Relaxed structures from a DFT study of N on O's site in amorphous In-Ga oxide (In:Ga = 1:1)

They can include metastable forms and reference structures, such as a clean host or a free molecule. Learned potentials proposed many of the starting structures, and made any amorphous part.

A periodic cell (Ga36In36NO107, charge +1), relaxed in r2SCAN:
180
Lattice="13.1634 0 0 0 13.1634 0 0 0 13.1634" pbc="T T T"
In 8.669 6.721 0.147
O 11.792 3.099 0.37
O 11.776 10.7 0.428
In 0.669 10.069 0.494
Ga 2.122 0.397 0.626
O 7.442 5.099 0.639
Ga 8.489 12.2 0.556
O 2.584 9.127 0.802
O 6.665 12.619 0.754
O 10.305 5.491 0.853
O 10.317 8.106 0.88
O 10.127 0.06 1.044
O 6.135 2.645 1.148
O 1.454 11.977 1.107
O 1.188 1.885 1.237
O 3.829 0.732 1.308
O 9.308 2.787 1.395
Ga 5.513 5.396 1.421
In 2.763 7.218 1.613
Ga 4.423 2.43 1.734
O 3.946 4.25 1.695
Ga 5.939 8.544 1.721
In 4.87 12.012 1.753
Ga 10.834 3.761 1.888
O 4.812 7.101 1.918
O 7.603 7.684 1.933
O 9.044 11.099 1.95
Ga 11.08 6.742 2.132
In 11.206 11.589 2.282
Ga 9.71 1.101 2.519
O 1.77 5.673 2.528
In 9.071 9.183 2.518
O 5.731 10.183 2.547
In 7.587 3.333 2.663
O 0.42 10.06 2.65
O 7.946 1.225 2.892
O 11.739 5.061 2.875
In 0.165 1.544 3.049
O 6.514 5.179 3.035
O 3.196 11.284 3.041
Ga 1.308 11.743 3.015
O 12.826 12.677 2.982
O 11.207 2.197 3.062
Ga 2.72 4.107 3.152
O 12.619 7.423 3.202
O 9.753 7.325 3.41
O 3.906 2.431 3.524
Ga 0.201 5.621 3.456
Ga 7.973 6.3 3.491
O 1.017 3.441 3.681
O 9.073 4.733 3.73
O 2.488 8.099 3.893
O 10.699 10.051 3.856
O 5.458 12.655 3.877
O 10.225 12.936 3.896
Ga 0.644 8.808 3.957
O 1.815 0.195 4.236
O 7.711 9.459 4.188
Ga 3.242 9.895 4.211
Ga 6.325 10.781 4.258
In 3.8 0.535 4.608
O 6.579 2.804 4.615
In 7.17 0.652 4.684
O 3.569 4.766 4.665
In 10.977 8.232 4.995
O 1.614 10.33 5.003
In 10.87 1.416 5.133
Ga 4.885 3.492 5.065
O 12.882 1.492 5.2
O 0.722 5.602 5.239
O 4.81 9.891 5.186
In 9.61 11.361 5.206
O 7.578 11.815 5.219
Ga 10.034 4.884 5.331
O 7.602 6.999 5.256
In 2.755 6.485 5.495
O 8.939 1.682 5.68
O 12.966 8.501 5.693
In 0.442 3.46 5.769
O 11.235 3.533 5.829
Ga 8.033 8.733 5.826
O 11.032 6.354 5.907
Ga 1.084 0.382 6.012
O 4.379 1.971 6.053
O 9.678 9.391 6.35
O 4.557 7.009 6.388
O 5.748 4.537 6.5
O 8.626 4.781 6.569
Ga 7.121 5.859 6.621
Ga 5.03 8.715 6.616
O 13.094 12.274 6.617
In 7.455 3.034 6.673
In 0.414 10.267 6.726
O 6.944 0.924 6.818
O 2.898 12.791 6.817
O 1.548 2.043 6.869
O 10.157 12.694 6.874
In 12.886 6.445 6.999
O 6.771 9.169 7.069
Ga 8.889 0.771 7.466
O 2.56 5.113 7.613
N 1.878 6.506 7.55
O 13.046 4.305 7.723
In 3.353 1.49 7.773
In 11.177 3.358 7.987
O 4.23 9.348 8.146
O 5.524 11.638 8.13
O 9.328 2.449 8.191
In 4.677 5.526 8.173
O 11.994 10.303 8.236
In 3.328 11.247 8.196
Ga 6.257 0.122 8.311
O 6.597 6.497 8.253
In 11.816 12.536 8.271
O 1.558 10.107 8.441
Ga 6.609 10.223 8.631
O 11.858 1.498 8.659
O 7.011 3.538 8.692
O 12.31 7.451 8.746
O 7.937 0.272 9.03
O 5.082 1.332 8.997
O 9.443 7.765 9.015
In 10.128 9.75 8.957
In 1.254 3.704 9.186
O 10.491 4.91 9.248
O 8.267 10.539 9.271
Ga 2.023 6.846 9.389
O 2.498 2.096 9.552
Ga 10.848 6.692 9.556
O 3.897 6.861 9.745
O 0.272 12.9 9.709
Ga 5.742 2.865 9.79
In 8.736 3.732 9.835
O 4.492 4.194 9.844
In 0.067 9.391 9.821
In 7.658 7.202 9.923
Ga 4.409 8.596 9.85
O 10.522 11.887 9.905
O 6.254 8.871 9.961
O 3.24 12.236 10.058
Ga 12.572 1.272 10.36
O 1.729 5.308 10.376
O 1.197 7.881 10.636
In 8.515 12.284 10.59
O 0.029 2.925 10.814
Ga 1.548 12.223 10.815
O 7.92 5.397 10.943
O 11.329 9.448 10.941
O 6.305 11.59 10.905
O 3.635 9.689 11.005
Ga 3.135 1.731 11.237
Ga 4.632 12.19 11.344
O 6.73 2.89 11.391
O 9.942 3.276 11.444
O 10.896 6.74 11.446
O 0.565 10.821 11.501
In 3.501 5.079 11.576
O 4.747 0.891 11.662
In 11.559 11.558 11.727
O 11.679 0.519 11.788
O 8.116 8.031 11.842
In 7.077 9.826 11.835
O 1.89 0.515 11.953
In 11.212 4.755 12.133
O 8.448 0.57 12.209
Ga 6.797 4.573 12.162
Ga 0.877 6.797 12.155
O 2.771 3.198 12.283
O 8.784 11.016 12.278
Ga 11.308 8.341 12.448
O 0.012 5.238 12.62
O 5.224 5.366 12.651
In 6.533 1.251 12.8
In 10.223 1.694 12.76
In 0.698 3.244 12.848
O 2.557 6.504 12.822
Ga 3.858 9.677 12.788
O 4.057 11.516 12.981
O 13.048 8.117 13.062
O 5.608 9.086 13.143

A periodic cell (Ga36In36NO107, charge +1), relaxed in HSE06:
180
Lattice="13.1634 0 0 0 13.1634 0 0 0 13.1634" pbc="T T T"
In 8.649 6.765 0.173
O 11.765 3.114 0.358
O 11.81 10.75 0.443
In 0.672 10.059 0.515
Ga 2.11 0.405 0.625
O 7.418 5.149 0.584
Ga 8.465 12.207 0.563
O 2.583 9.1 0.786
O 6.657 12.665 0.78
O 10.277 5.515 0.855
O 10.327 8.115 0.871
O 10.096 0.081 1.04
O 1.482 11.968 1.099
O 1.141 1.873 1.21
O 6.146 2.64 1.174
O 3.811 0.744 1.324
O 9.3 2.804 1.411
Ga 5.529 5.392 1.399
In 2.782 7.196 1.586
O 3.96 4.245 1.714
Ga 5.941 8.555 1.721
Ga 4.438 2.43 1.758
In 4.861 12.027 1.756
Ga 10.83 3.772 1.886
O 4.824 7.099 1.899
O 7.611 7.71 1.931
O 9.058 11.101 1.934
Ga 11.076 6.757 2.13
In 11.198 11.613 2.281
Ga 9.712 1.113 2.516
O 1.786 5.689 2.548
In 9.068 9.205 2.538
O 5.723 10.201 2.53
In 7.59 3.33 2.692
O 0.454 10.059 2.663
O 11.771 5.079 2.822
O 7.966 1.253 2.941
In 0.167 1.545 3.046
O 6.554 5.18 3.002
Ga 1.318 11.747 2.999
O 12.841 12.686 2.95
O 11.214 2.208 3.052
O 3.196 11.278 3.052
Ga 2.731 4.118 3.167
O 12.619 7.44 3.206
O 9.756 7.344 3.404
O 3.92 2.434 3.541
Ga 0.204 5.661 3.453
Ga 7.991 6.303 3.498
O 1.049 3.411 3.684
O 9.093 4.743 3.743
O 10.696 10.07 3.843
O 2.486 8.1 3.928
O 5.446 12.67 3.89
O 10.244 12.951 3.898
Ga 0.653 8.819 3.981
O 7.664 9.434 4.163
Ga 3.23 9.899 4.23
Ga 6.314 10.782 4.242
O 1.82 0.178 4.252
In 3.793 0.548 4.607
O 6.581 2.806 4.644
In 7.168 0.645 4.698
O 3.575 4.767 4.682
In 10.976 8.243 4.995
O 1.618 10.316 5.041
In 10.866 1.456 5.107
Ga 4.881 3.484 5.093
O 12.874 1.487 5.193
O 0.721 5.583 5.23
O 4.811 9.891 5.178
In 9.627 11.374 5.21
O 7.598 11.808 5.164
O 7.608 6.987 5.258
Ga 10.036 4.891 5.352
In 2.758 6.49 5.495
O 8.954 1.663 5.702
O 12.949 8.52 5.695
In 0.463 3.442 5.757
O 11.235 3.536 5.836
Ga 8.017 8.735 5.802
O 11.047 6.358 5.892
Ga 1.073 0.367 6.014
O 4.37 1.956 6.06
O 9.662 9.386 6.282
O 4.547 7.026 6.395
O 5.744 4.534 6.517
O 8.616 4.769 6.565
Ga 7.117 5.849 6.619
Ga 5.03 8.727 6.615
O 13.092 12.263 6.641
In 7.465 3.02 6.675
In 0.408 10.26 6.747
O 6.959 0.911 6.821
O 1.554 2.022 6.848
O 2.892 12.78 6.848
O 10.14 12.65 6.906
In 12.892 6.416 6.99
O 6.772 9.178 7.061
Ga 8.901 0.758 7.478
N 1.877 6.468 7.535
O 2.562 5.117 7.615
O 13.061 4.268 7.713
In 3.348 1.475 7.772
In 11.194 3.33 7.982
O 4.22 9.361 8.137
O 5.536 11.637 8.142
O 9.35 2.433 8.2
In 4.674 5.544 8.168
O 6.602 6.496 8.244
In 3.33 11.248 8.207
Ga 6.263 0.124 8.318
O 11.986 10.29 8.272
In 11.804 12.514 8.283
O 1.552 10.117 8.452
Ga 6.628 10.227 8.627
O 11.856 1.47 8.661
O 7.035 3.496 8.686
O 12.323 7.415 8.727
O 7.943 0.247 9.031
O 5.085 1.337 8.989
O 9.464 7.783 9.041
In 10.147 9.762 9.076
In 1.254 3.696 9.19
O 10.491 4.902 9.2
O 8.274 10.531 9.297
Ga 2.017 6.836 9.37
O 2.515 2.107 9.543
Ga 10.859 6.674 9.532
O 3.884 6.879 9.711
O 0.241 12.872 9.746
Ga 5.743 2.873 9.778
In 8.753 3.742 9.811
O 4.512 4.215 9.832
Ga 4.41 8.603 9.835
In 0.087 9.397 9.835
In 7.667 7.21 9.902
O 6.255 8.869 9.941
O 10.524 11.879 9.952
O 3.24 12.216 10.07
Ga 12.556 1.26 10.363
O 1.742 5.297 10.356
O 1.175 7.856 10.617
In 8.505 12.285 10.608
O 0.044 2.897 10.8
Ga 1.552 12.214 10.82
O 7.89 5.391 10.874
O 6.295 11.582 10.913
O 11.353 9.453 10.967
O 3.637 9.663 11.015
Ga 3.128 1.727 11.234
O 6.694 2.903 11.397
O 9.93 3.299 11.442
O 10.909 6.73 11.424
Ga 4.635 12.195 11.356
O 0.578 10.812 11.513
In 3.487 5.058 11.566
O 4.74 0.893 11.669
In 11.607 11.582 11.743
O 11.656 0.537 11.795
O 8.099 8.021 11.829
In 7.061 9.815 11.821
O 1.9 0.504 11.951
Ga 6.781 4.607 12.115
Ga 0.869 6.787 12.146
O 8.43 0.586 12.203
In 11.18 4.772 12.163
O 2.74 3.195 12.266
O 8.727 11.022 12.29
Ga 11.316 8.311 12.438
O 13.159 5.224 12.58
O 5.196 5.347 12.637
In 6.525 1.275 12.8
In 10.197 1.71 12.752
In 0.671 3.239 12.829
O 2.536 6.472 12.817
Ga 3.863 9.676 12.791
O 4.076 11.508 12.989
O 13.051 8.113 13.056
O 5.612 9.086 13.143

A periodic cell (Ga36In36NO107, net moment 1 μB), relaxed in r2SCAN:
180
Lattice="13.1634 0 0 0 13.1634 0 0 0 13.1634" pbc="T T T"
In 8.674 6.761 0.13
O 11.782 10.709 0.348
O 11.769 3.143 0.394
In 0.694 10.124 0.462
Ga 8.547 12.179 0.495
Ga 2.117 0.443 0.6
O 7.503 5.116 0.664
O 2.599 9.204 0.695
O 6.697 12.575 0.747
O 10.305 5.522 0.868
O 10.327 8.142 0.874
O 10.172 0.077 1.05
O 1.48 12.017 1.104
O 3.873 0.756 1.185
O 1.141 1.881 1.238
O 6.121 2.692 1.185
O 9.304 2.804 1.384
Ga 5.503 5.425 1.488
Ga 4.395 2.442 1.748
In 2.746 7.332 1.685
Ga 5.921 8.569 1.679
In 4.854 12.01 1.676
O 3.939 4.264 1.763
Ga 10.806 3.816 1.931
O 4.809 7.133 1.909
O 7.598 7.73 1.887
O 9.082 11.11 1.9
Ga 11.111 6.765 2.128
In 11.232 11.575 2.247
Ga 9.722 1.107 2.52
In 9.067 9.204 2.487
O 5.64 10.185 2.529
O 1.761 5.721 2.567
O 0.309 10.172 2.615
In 7.605 3.353 2.687
O 11.807 5.111 2.847
O 7.949 1.228 2.868
O 12.776 12.758 2.923
Ga 1.246 11.825 3.014
In 0.132 1.606 3.067
O 11.171 2.256 3.095
O 6.536 5.205 3.051
O 3.197 11.504 3.092
Ga 2.67 4.158 3.173
O 12.615 7.478 3.236
O 9.752 7.349 3.378
O 3.859 2.327 3.508
Ga 8.006 6.314 3.463
Ga 0.232 5.689 3.556
O 2.455 8.354 3.576
O 0.991 3.467 3.713
O 9.117 4.745 3.721
O 10.676 10.087 3.828
O 5.513 12.652 3.81
Ga 0.651 8.898 3.905
O 10.21 12.971 3.916
O 7.699 9.532 4.131
Ga 3.237 9.975 4.113
O 1.721 0.246 4.243
Ga 6.305 10.836 4.226
In 3.748 0.368 4.53
O 6.569 2.79 4.578
In 7.169 0.686 4.681
O 3.572 4.631 4.712
O 1.598 10.407 4.945
Ga 4.841 3.306 5.045
In 10.981 8.27 4.954
In 10.819 1.465 5.162
O 12.822 1.538 5.225
O 7.578 7.038 5.17
O 4.774 9.961 5.157
In 9.592 11.397 5.2
O 7.559 11.844 5.251
Ga 9.914 4.941 5.435
O 0.735 5.572 5.357
O 8.905 1.772 5.69
O 12.949 8.581 5.656
Ga 8.038 8.742 5.745
In 0.339 3.484 5.807
O 11.155 3.598 5.933
O 10.993 6.408 5.913
Ga 1.049 0.413 6.029
O 4.404 1.758 5.986
O 4.863 6.931 6.121
In 3.013 5.874 6.224
O 9.662 9.42 6.301
O 5.656 4.392 6.52
O 8.392 4.92 6.51
Ga 6.7 5.986 6.451
Ga 5.01 8.678 6.49
O 13.031 12.309 6.584
In 7.407 3.11 6.733
In 0.424 10.32 6.695
O 6.958 0.958 6.816
O 2.838 12.759 6.814
O 1.495 2.056 6.89
O 10.123 12.774 6.878
In 12.866 6.588 6.983
O 6.763 9.088 7.002
Ga 8.859 0.851 7.478
N 1.777 6.932 7.601
In 3.346 1.522 7.727
O 3.085 4.44 7.83
O 13.076 4.399 7.785
O 4.156 9.203 8.029
O 5.547 11.539 8.029
In 11.17 3.44 8.083
Ga 6.261 0.034 8.222
O 9.225 2.576 8.191
O 12.004 10.336 8.224
In 3.363 11.189 8.155
O 6.522 6.346 8.29
In 11.789 12.561 8.258
O 1.546 10.154 8.419
Ga 6.681 10.169 8.521
In 5.007 4.906 8.649
O 11.769 1.532 8.683
O 12.209 7.522 8.752
O 5.046 1.159 8.946
O 6.748 3.427 8.853
O 7.896 0.332 9.049
O 9.396 7.801 9.02
In 10.163 9.747 8.951
In 1.384 3.671 9.111
O 8.31 10.605 9.139
O 10.389 4.962 9.281
Ga 2.168 6.719 9.43
O 2.46 1.959 9.554
Ga 10.792 6.729 9.585
Ga 4.468 8.46 9.727
O 0.247 12.919 9.705
O 4.035 6.684 9.793
In 0.115 9.331 9.78
In 8.63 3.711 9.894
In 7.627 7.161 9.874
O 6.288 8.878 9.867
O 10.527 11.925 9.904
O 3.29 12.186 10.017
Ga 5.768 2.411 10.119
Ga 12.586 1.316 10.343
O 4.525 3.765 10.388
O 1.837 5.21 10.412
O 1.221 7.789 10.601
In 8.515 12.278 10.556
O 0.083 2.945 10.783
O 6.33 11.626 10.847
Ga 1.595 12.26 10.75
O 7.819 5.371 10.934
O 3.657 9.55 10.872
O 11.372 9.472 10.906
Ga 3.153 1.854 11.238
Ga 4.687 12.301 11.268
O 9.994 3.268 11.405
O 6.997 2.816 11.517
O 10.836 6.792 11.478
O 0.628 10.838 11.451
O 4.891 1.051 11.551
In 11.663 11.603 11.652
O 11.739 0.56 11.8
In 3.465 5.032 11.796
O 8.055 8.008 11.799
In 7.043 9.821 11.778
O 2.004 0.508 11.92
In 11.18 4.796 12.144
O 8.507 0.516 12.235
Ga 6.8 4.531 12.238
Ga 0.874 6.829 12.179
O 8.757 10.97 12.224
O 2.716 3.159 12.451
Ga 11.315 8.421 12.453
O 13.154 5.264 12.572
Ga 3.854 9.696 12.644
In 10.258 1.712 12.767
O 5.245 5.345 12.751
In 0.633 3.253 12.851
O 2.522 6.523 12.917
O 4.096 11.544 12.858
In 6.64 1.254 12.953
O 13.054 8.16 13.055
O 5.591 9.118 13.1

A periodic cell (Ga36In36NO107, net moment 1 μB), relaxed in HSE06:
180
Lattice="13.1634 0 0 0 13.1634 0 0 0 13.1634" pbc="T T T"
In 8.649 6.802 0.152
O 11.742 3.156 0.381
O 11.82 10.774 0.373
In 0.693 10.118 0.478
Ga 8.52 12.194 0.501
Ga 2.106 0.458 0.591
O 7.47 5.168 0.612
O 2.586 9.181 0.659
O 6.687 12.625 0.773
O 10.277 5.546 0.868
O 10.333 8.149 0.859
O 10.143 0.105 1.046
O 1.511 12.012 1.084
O 3.853 0.77 1.203
O 1.095 1.874 1.206
O 6.133 2.682 1.219
O 9.294 2.825 1.406
Ga 5.516 5.422 1.471
In 2.759 7.33 1.679
Ga 5.922 8.582 1.671
In 4.843 12.028 1.677
Ga 4.415 2.436 1.79
O 3.951 4.251 1.799
Ga 10.8 3.832 1.926
O 4.82 7.132 1.886
O 7.604 7.762 1.877
O 9.093 11.12 1.882
Ga 11.102 6.784 2.122
In 11.222 11.611 2.246
Ga 9.725 1.125 2.52
In 9.064 9.229 2.496
O 5.635 10.206 2.501
O 1.769 5.739 2.597
O 0.351 10.186 2.638
In 7.605 3.348 2.725
O 11.826 5.133 2.8
O 7.972 1.254 2.92
O 12.793 12.778 2.879
O 6.572 5.207 3.022
Ga 1.261 11.844 2.975
In 0.134 1.613 3.061
O 11.181 2.273 3.084
O 3.194 11.499 3.099
Ga 2.672 4.181 3.191
O 12.61 7.5 3.238
O 9.749 7.37 3.367
O 3.889 2.307 3.542
Ga 8.021 6.318 3.473
O 2.461 8.364 3.548
Ga 0.221 5.731 3.555
O 1.024 3.431 3.716
O 9.129 4.757 3.737
O 10.675 10.11 3.807
O 5.502 12.657 3.827
Ga 0.671 8.911 3.929
O 10.239 12.992 3.917
O 7.657 9.508 4.1
Ga 3.236 9.973 4.119
Ga 6.299 10.839 4.203
O 1.724 0.218 4.257
In 3.744 0.369 4.544
O 6.572 2.787 4.612
In 7.165 0.679 4.697
O 3.566 4.612 4.743
In 10.979 8.288 4.944
O 1.633 10.339 5.015
In 10.817 1.514 5.134
Ga 4.835 3.284 5.076
O 4.787 9.949 5.134
O 12.815 1.535 5.222
O 7.587 7.029 5.177
In 9.615 11.416 5.201
O 7.585 11.838 5.194
O 0.698 5.547 5.346
Ga 9.914 4.953 5.452
O 8.92 1.749 5.714
O 12.93 8.59 5.66
Ga 8.025 8.751 5.716
In 0.366 3.467 5.799
O 11.152 3.604 5.938
O 10.99 6.423 5.901
Ga 1.034 0.395 6.027
O 4.4 1.735 6.011
O 4.872 6.94 6.125
In 3.051 5.869 6.248
O 9.65 9.425 6.23
O 5.661 4.389 6.532
O 8.385 4.903 6.509
Ga 6.707 5.978 6.456
Ga 5.02 8.689 6.483
O 13.036 12.287 6.61
In 7.411 3.098 6.744
In 0.423 10.302 6.723
O 6.971 0.946 6.824
O 2.837 12.735 6.84
O 1.509 2.03 6.868
O 10.111 12.729 6.908
In 12.859 6.573 6.965
O 6.771 9.102 6.992
Ga 8.873 0.838 7.485
N 1.766 6.908 7.58
In 3.339 1.475 7.737
O 13.089 4.358 7.776
O 3.099 4.46 7.846
O 4.154 9.212 8.014
O 5.559 11.537 8.043
In 11.179 3.415 8.075
Ga 6.269 0.033 8.234
O 9.231 2.563 8.199
In 3.363 11.178 8.166
O 6.533 6.344 8.288
O 11.996 10.317 8.258
In 11.778 12.535 8.268
O 1.542 10.152 8.44
Ga 6.699 10.172 8.517
O 11.752 1.506 8.681
In 5.019 4.913 8.654
O 12.232 7.483 8.745
O 6.756 3.415 8.849
O 7.91 0.303 9.046
O 5.054 1.157 8.953
O 9.42 7.814 9.039
In 1.399 3.675 9.108
In 10.178 9.76 9.061
O 10.384 4.949 9.237
O 8.316 10.588 9.176
Ga 2.168 6.713 9.417
O 2.477 1.973 9.546
Ga 10.803 6.706 9.557
Ga 4.473 8.468 9.711
O 0.225 12.903 9.727
O 4.027 6.703 9.752
O 6.292 8.873 9.849
In 0.126 9.324 9.794
In 8.635 3.722 9.874
In 7.641 7.172 9.856
O 10.53 11.907 9.946
O 3.286 12.176 10.021
Ga 5.76 2.424 10.114
Ga 12.569 1.308 10.337
O 4.539 3.791 10.382
O 1.846 5.208 10.403
O 1.216 7.773 10.595
In 8.508 12.278 10.573
Ga 1.592 12.249 10.748
O 0.095 2.921 10.764
O 7.783 5.369 10.875
O 3.675 9.545 10.87
O 11.391 9.469 10.933
O 6.322 11.624 10.854
Ga 3.141 1.84 11.235
Ga 4.684 12.302 11.271
O 9.968 3.295 11.413
O 6.971 2.827 11.521
O 10.844 6.773 11.45
O 0.628 10.833 11.455
O 4.877 1.051 11.555
In 11.697 11.622 11.671
O 11.709 0.577 11.795
In 3.44 5.009 11.801
O 8.05 8.006 11.786
In 7.031 9.814 11.761
O 2.006 0.494 11.914
O 8.489 0.531 12.234
Ga 6.779 4.56 12.195
In 11.151 4.808 12.169
Ga 0.871 6.819 12.177
O 8.708 10.981 12.237
O 2.682 3.149 12.428
Ga 11.319 8.371 12.434
O 13.137 5.251 12.537
Ga 3.859 9.7 12.64
O 5.21 5.309 12.748
In 10.233 1.727 12.76
In 0.604 3.246 12.825
In 6.628 1.279 12.95
O 2.498 6.488 12.934
O 4.113 11.542 12.864
O 13.051 8.155 13.049
O 5.593 9.118 13.09

A periodic cell (Ga36In36NO107, charge -1), relaxed in r2SCAN:
180
Lattice="13.1634 0 0 0 13.1634 0 0 0 13.1634" pbc="T T T"
In 8.678 6.751 0.13
O 11.787 10.707 0.337
O 11.772 3.141 0.386
In 0.7 10.12 0.454
Ga 8.55 12.171 0.494
Ga 2.125 0.432 0.594
O 7.497 5.112 0.675
O 2.6 9.197 0.705
O 6.7 12.569 0.76
O 10.306 5.517 0.857
O 10.335 8.137 0.869
O 10.173 0.07 1.048
O 1.487 12.009 1.105
O 3.879 0.76 1.186
O 1.138 1.865 1.221
O 6.122 2.687 1.197
O 9.307 2.801 1.381
Ga 5.503 5.426 1.498
In 2.741 7.318 1.682
Ga 5.928 8.566 1.69
In 4.852 12.012 1.696
Ga 4.398 2.44 1.771
O 3.952 4.266 1.792
Ga 10.816 3.804 1.922
O 4.808 7.135 1.917
O 7.604 7.727 1.893
O 9.094 11.099 1.893
Ga 11.116 6.762 2.119
In 11.246 11.559 2.244
Ga 9.729 1.093 2.522
In 9.073 9.197 2.495
O 5.663 10.186 2.535
O 1.763 5.701 2.56
O 0.299 10.171 2.606
In 7.618 3.356 2.682
O 11.807 5.102 2.831
O 7.956 1.219 2.864
O 12.785 12.745 2.921
Ga 1.263 11.814 3.019
In 0.153 1.587 3.065
O 11.18 2.242 3.085
O 6.542 5.21 3.061
O 3.207 11.469 3.072
Ga 2.681 4.159 3.21
O 12.621 7.47 3.205
O 9.762 7.343 3.38
O 3.869 2.333 3.531
Ga 0.227 5.69 3.542
Ga 8.017 6.31 3.475
O 2.441 8.349 3.561
O 1.01 3.433 3.704
O 9.128 4.747 3.729
O 10.672 10.075 3.832
O 5.503 12.649 3.833
Ga 0.642 8.898 3.893
O 10.218 12.957 3.911
O 7.712 9.538 4.144
Ga 3.242 9.953 4.108
O 1.741 0.239 4.224
Ga 6.304 10.831 4.24
In 3.758 0.37 4.61
O 6.601 2.804 4.56
In 7.168 0.694 4.682
O 3.57 4.646 4.757
O 1.613 10.421 4.932
Ga 4.878 3.343 5.034
In 10.977 8.261 4.977
In 10.831 1.452 5.154
O 12.828 1.509 5.217
O 7.592 7.042 5.177
O 4.776 9.931 5.157
In 9.592 11.39 5.199
O 0.686 5.529 5.327
O 7.561 11.85 5.252
Ga 9.945 4.955 5.441
O 12.941 8.615 5.617
O 8.921 1.761 5.685
In 0.32 3.47 5.794
Ga 8.031 8.748 5.762
O 11.158 3.582 5.926
O 11.03 6.408 5.934
Ga 1.085 0.401 6.031
O 4.49 1.79 5.984
O 4.882 6.901 6.18
In 2.974 5.832 6.325
O 9.659 9.423 6.318
O 5.709 4.389 6.515
O 8.426 4.933 6.519
Ga 6.71 5.998 6.463
Ga 4.984 8.656 6.514
O 13.075 12.289 6.588
In 7.448 3.12 6.729
In 0.482 10.288 6.707
O 6.983 0.973 6.82
O 2.901 12.837 6.757
O 1.494 2.054 6.856
O 10.132 12.761 6.879
In 12.966 6.604 6.999
O 6.751 9.087 7.01
Ga 8.873 0.843 7.482
N 1.805 7.043 7.537
In 3.387 1.784 7.703
O 3.196 4.177 7.824
O 13.077 4.355 7.794
O 5.569 11.576 8.019
In 11.178 3.431 8.08
O 4.197 9.28 8.051
In 3.391 11.276 8.12
Ga 6.255 0.077 8.224
O 9.235 2.573 8.188
O 12.017 10.321 8.21
In 11.816 12.542 8.244
O 6.564 6.322 8.311
Ga 6.653 10.17 8.531
O 1.552 10.317 8.472
O 11.763 1.513 8.684
In 5.035 4.898 8.658
O 12.199 7.538 8.747
O 5.036 1.2 8.942
O 6.771 3.422 8.866
In 10.167 9.742 8.935
O 9.393 7.798 9.023
O 7.899 0.336 9.057
In 1.366 3.667 9.141
O 8.298 10.584 9.144
O 10.399 4.954 9.292
Ga 2.131 6.721 9.316
O 2.43 1.934 9.563
Ga 10.797 6.728 9.573
O 4.026 6.671 9.746
Ga 4.435 8.456 9.722
O 0.228 12.905 9.732
In 0.137 9.325 9.76
In 8.639 3.722 9.896
In 7.628 7.169 9.891
O 6.27 8.87 9.88
O 10.528 11.91 9.886
O 3.314 12.184 10.026
Ga 5.785 2.41 10.137
Ga 12.573 1.309 10.348
O 4.558 3.773 10.411
O 1.851 5.227 10.384
In 8.518 12.263 10.549
O 1.233 7.78 10.569
Ga 1.61 12.24 10.726
O 0.057 2.941 10.798
O 6.33 11.622 10.85
O 3.652 9.533 10.896
O 11.381 9.471 10.899
O 7.828 5.376 10.958
Ga 3.15 1.844 11.233
Ga 4.691 12.298 11.282
O 9.995 3.262 11.406
O 7.008 2.813 11.537
O 10.835 6.789 11.471
O 0.642 10.829 11.453
O 4.899 1.049 11.556
In 11.682 11.593 11.63
O 11.719 0.549 11.798
In 3.468 5.05 11.765
O 8.056 8.01 11.812
In 7.035 9.817 11.777
O 2.017 0.487 11.917
In 11.189 4.791 12.13
Ga 0.888 6.829 12.141
O 8.502 0.506 12.236
Ga 6.791 4.529 12.245
O 8.751 10.963 12.223
O 2.717 3.167 12.432
Ga 11.324 8.416 12.443
O 0 5.266 12.555
Ga 3.859 9.69 12.661
In 10.252 1.706 12.767
O 5.239 5.347 12.759
In 0.643 3.257 12.856
O 2.524 6.523 12.909
O 4.108 11.539 12.873
In 6.638 1.247 12.966
O 13.065 8.154 13.036
O 5.596 9.112 13.113
